TaVAl6 (Amm2)

This crystal was derived from TaVAl6 (P4/mmm; itself a constructed crystal) by rearranging the V and Ta atoms into a pattern of space group Amm2.

We optimised the atoms and lattice with plane-wave r2SCAN in VASP, keeping the symmetry. For comparison we relaxed it with PBEsol (VASP) and the machine-learned potential PET-OMAD-S.

Computing times, on virtual CPUs of a shared Intel Xeon server
Method | k-points | One run
r2SCAN (VASP) | 6×4×6 | not given
r2SCAN (GPAW) | 6×4×6 | 19 min on 8 CPUs
PBEsol (VASP) | 6×4×6 | not given
PET-OMAD-S | n/a | under 1 s on 1 CPU
One run is the wall time to compute the 24-atom cell from scratch, at fixed geometry with those k-points, plus any analysis of its bands, orbitals and charges, which differs between methods.

The density of states is a broadened average over interpolated bands, and can be 20% or more from the value at the Fermi level itself.

data_TaVAl6
_symmetry_space_group_name_H-M 'Amm2'
_symmetry_Int_Tables_number 38
_cell_length_a 8.382
_cell_length_b 5.364
_cell_length_c 16.08
_cell_angle_alpha 90
_cell_angle_beta 90
_cell_angle_gamma 90
loop_
_atom_site_label
_atom_site_fract_x
_atom_site_fract_y
_atom_site_fract_z
Al1 0.5 0 0.0029
Al2 0.5 0 0.6637
Al3 0.5 0 0.3336
Al4 0 0 0.5001
Al5 0 0 0.1634
Al6 0 0 0.8364
Al7 0.2507 0.2499 0.4178
Al8 0.2525 0.249 0.0828
Al9 0.2526 0.2487 0.2494
V1 0.5 0 0.4997
V2 0.5 0 0.1666
Ta1 0.5 0 0.8338
V3 0 0 0.0004
Ta2 0 0 0.6669
Ta3 0 0 0.3327

At 0 K, PET-OMAD-S finds no imaginary vibration in a supercell of 48 atoms.

Method | Formation energy (eV/atom) | Volume per atom (Å³) | Bulk modulus (GPa) | Density of states within 0.4 eV of E_F (states/eV per atom)
r2SCAN | −0.353 | 15.06 | n/a | 0.20
PBEsol | −0.299 | 15.05 | n/a | 0.25
PET-OMAD-S | −0.287 | 15.04 | 127 | n/a

It has no band gap in r2SCAN, and the states at the Fermi level are mainly V d and Ta d.